Relaxed crystal structures

ScHfBTe (P63mc), relaxed in r2SCAN:
{"group": "P6_3mc", "cell": {"a": 3.677, "c": 13.214}, "sites": [["B", "2a", 0, 0, 0], ["Sc", "2b", "1/3", "2/3", 0.101], ["Hf", "2b", "1/3", "2/3", 0.4141], ["Te", "2b", "1/3", "2/3", 0.7582]]}

Sc3O3(BO3) (P63/m), relaxed in r2SCAN:
{"group": "P6_3/m", "cell": {"a": 9.167, "c": 3.262}, "sites": [["Sc", "6h", 0.3518, 0.0288, 0.25], ["B", "2c", "1/3", "2/3", 0.25], ["O", "6h", 0.392, 0.5528, 0.25], ["O", "6h", 0.3122, 0.2215, 0.25]]}

CaScO(BO3) (P21/m), relaxed in r2SCAN:
{"group": "P2_1/m", "cell": {"a": 5.546, "b": 3.389, "c": 8.804, "beta": 102.84}, "sites": [["Ca", "2e", 0.2025, 0.75, 0.3879], ["Sc", "2e", 0.2406, 0.25, 0.0366], ["B", "2e", 0.6756, 0.25, 0.2734], ["O", "2e", 0.1032, 0.75, 0.1167], ["O", "2e", 0.6366, 0.25, 0.1101], ["O", "2e", 0.4672, 0.25, 0.3345], ["O", "2e", 0.9057, 0.25, 0.3655]]}

MgScO(BO3) (P21/m), relaxed in r2SCAN:
{"group": "P2_1/m", "cell": {"a": 5.231, "b": 3.211, "c": 8.576, "beta": 96.99}, "sites": [["Sc", "2e", 0.1573, 0.75, 0.3517], ["Mg", "2e", 0.2387, 0.25, 0.0079], ["B", "2e", 0.6332, 0.25, 0.2854], ["O", "2e", 0.1058, 0.75, 0.1289], ["O", "2e", 0.6107, 0.25, 0.1269], ["O", "2e", 0.4168, 0.25, 0.3643], ["O", "2e", 0.873, 0.25, 0.379]]}

Sc2GaO3(BO3) (P21/m), relaxed in r2SCAN:
{"group": "P2_1/m", "cell": {"a": 8.643, "b": 3.212, "c": 8.307, "beta": 95.22}, "sites": [["Sc", "2e", 0.8656, 0.75, 0.2564], ["Sc", "2e", 0.484, 0.75, 0.6843], ["Ga", "2e", 0.2316, 0.75, 0.0984], ["B", "2e", 0.2103, 0.75, 0.4301], ["O", "2e", 0.1429, 0.75, 0.5719], ["O", "2e", 0.1201, 0.75, 0.2847], ["O", "2e", 0.3723, 0.75, 0.4313], ["O", "2e", 0.8737, 0.25, 0.0998], ["O", "2e", 0.339, 0.25, 0.1315], ["O", "2e", 0.3716, 0.25, 0.7487]]}

Sc2AlO3(BO3) (P21/m), relaxed in r2SCAN:
{"group": "P2_1/m", "cell": {"a": 8.64, "b": 3.179, "c": 8.2, "beta": 95.86}, "sites": [["Sc", "2e", 0.8638, 0.75, 0.2505], ["Sc", "2e", 0.4866, 0.75, 0.6864], ["Al", "2e", 0.2308, 0.75, 0.1036], ["B", "2e", 0.2084, 0.75, 0.4297], ["O", "2e", 0.1423, 0.75, 0.573], ["O", "2e", 0.12, 0.75, 0.2801], ["O", "2e", 0.371, 0.75, 0.4317], ["O", "2e", 0.8688, 0.25, 0.0916], ["O", "2e", 0.3273, 0.25, 0.1325], ["O", "2e", 0.3747, 0.25, 0.7538]]}

Sc2GaO3(BO3) (C2/m), relaxed in PBEsol:
{"group": "C2/m", "cell": {"a": 20.136, "b": 3.19, "c": 7.1, "beta": 102.64}, "sites": [["Sc", "4i", 0.2781, 0, 0.8369], ["Sc", "4i", 0.9098, 0, 0.1785], ["Ga", "4i", 0.443, 0, 0.7678], ["B", "4i", 0.336, 0, 0.4461], ["O", "4i", 0.8069, 0, 0.0234], ["O", "4i", 0.3492, 0, 0.6459], ["O", "4i", 0.2709, 0, 0.3379], ["O", "4i", 0.391, 0, 0.3591], ["O", "4i", 0.4243, 0, 0.0115], ["O", "4i", 0.9828, 0, 0.7213]]}

Sc2GaO3(BO3) (P21/m), relaxed in PBEsol:
{"group": "P2_1/m", "cell": {"a": 8.627, "b": 3.203, "c": 8.3, "beta": 95.23}, "sites": [["Sc", "2e", 0.8646, 0.75, 0.2562], ["Sc", "2e", 0.4833, 0.75, 0.6835], ["Ga", "2e", 0.2318, 0.75, 0.0987], ["B", "2e", 0.2106, 0.75, 0.4303], ["O", "2e", 0.1432, 0.75, 0.573], ["O", "2e", 0.1191, 0.75, 0.285], ["O", "2e", 0.3732, 0.75, 0.4312], ["O", "2e", 0.8735, 0.25, 0.1005], ["O", "2e", 0.3408, 0.25, 0.132], ["O", "2e", 0.3717, 0.25, 0.7486]]}

Sc2AlO3(BO3) (C2/m), relaxed in PBEsol:
{"group": "C2/m", "cell": {"a": 19.839, "b": 3.174, "c": 7.05, "beta": 103.31}, "sites": [["Sc", "4i", 0.2776, 0, 0.8344], ["Sc", "4i", 0.9129, 0, 0.1846], ["Al", "4i", 0.445, 0, 0.7794], ["B", "4i", 0.3387, 0, 0.4539], ["O", "4i", 0.8082, 0, 0.0232], ["O", "4i", 0.3531, 0, 0.6553], ["O", "4i", 0.2723, 0, 0.3432], ["O", "4i", 0.394, 0, 0.3655], ["O", "4i", 0.4298, 0, 0.0177], ["O", "4i", 0.9779, 0, 0.7274]]}

Sc2AlO3(BO3) (P21/m), relaxed in PBEsol:
{"group": "P2_1/m", "cell": {"a": 8.618, "b": 3.174, "c": 8.195, "beta": 95.92}, "sites": [["Sc", "2e", 0.8627, 0.75, 0.2501], ["Sc", "2e", 0.4858, 0.75, 0.6857], ["Al", "2e", 0.2311, 0.75, 0.1042], ["B", "2e", 0.2086, 0.75, 0.4301], ["O", "2e", 0.1429, 0.75, 0.5744], ["O", "2e", 0.1188, 0.75, 0.2806], ["O", "2e", 0.3719, 0.75, 0.4314], ["O", "2e", 0.8687, 0.25, 0.0923], ["O", "2e", 0.3288, 0.25, 0.1332], ["O", "2e", 0.3751, 0.25, 0.754]]}

ScGa2O3(BO3) (P21/m), relaxed in PBEsol:
{"group": "P2_1/m", "cell": {"a": 8.523, "b": 3.159, "c": 8.226, "beta": 96.32}, "sites": [["Sc", "2e", 0.863, 0.75, 0.2529], ["Ga", "2e", 0.4738, 0.75, 0.6758], ["Ga", "2e", 0.248, 0.75, 0.109], ["B", "2e", 0.21, 0.75, 0.4364], ["O", "2e", 0.1364, 0.75, 0.5752], ["O", "2e", 0.1223, 0.75, 0.285], ["O", "2e", 0.3755, 0.75, 0.4453], ["O", "2e", 0.8597, 0.25, 0.0927], ["O", "2e", 0.3597, 0.25, 0.1478], ["O", "2e", 0.3761, 0.25, 0.7375]]}

Sc2AlO3(BO3) (C2/m), relaxed in r2SCAN:
{"group": "C2/m", "cell": {"a": 19.907, "b": 3.174, "c": 7.081, "beta": 102.89}, "sites": [["Sc", "4i", 0.2776, 0, 0.8334], ["Sc", "4i", 0.9127, 0, 0.18], ["Al", "4i", 0.4433, 0, 0.7755], ["B", "4i", 0.3387, 0, 0.4513], ["O", "4i", 0.808, 0, 0.022], ["O", "4i", 0.3529, 0, 0.6512], ["O", "4i", 0.2728, 0, 0.3434], ["O", "4i", 0.3936, 0, 0.3626], ["O", "4i", 0.4279, 0, 0.0113], ["O", "4i", 0.9778, 0, 0.7303]]}
